Relaxed surfaces of Ba2GeSc4Os2Sn (P4/nmm)

Miller indices refer to the conventional cell with roughly a = 4.7 Å, c = 23.1 Å. A slab's termination, or an adsorbate's site, needn't be the most stable one. Unless it was free, the lattice is the bulk crystal's, which may come from another functional.

A (001) slab (4 Ba, 2 Ge, 4 Os, 8 Sc and 2 Sn atoms), relaxed in r2SCAN:
20
Lattice="4.6824 0 0 0 4.6824 0 0 0 36.5329" pbc="T T F"
Ba 1.171 1.171 7.896
Ge 3.512 3.512 9.094
Sc 3.512 1.171 10.803
Sc 1.171 3.512 10.803
Os 1.171 1.171 12.287
Os 3.512 3.512 12.334
Sc 3.512 1.171 13.819
Sc 1.171 3.512 13.819
Sn 1.171 1.171 15.768
Ba 3.512 3.512 16.922
Ba 1.171 1.171 19.611
Sn 3.512 3.512 20.765
Sc 3.512 1.171 22.714
Sc 1.171 3.512 22.714
Os 1.171 1.171 24.198
Os 3.512 3.512 24.246
Sc 3.512 1.171 25.73
Sc 1.171 3.512 25.73
Ge 1.171 1.171 27.438
Ba 3.512 3.512 28.636
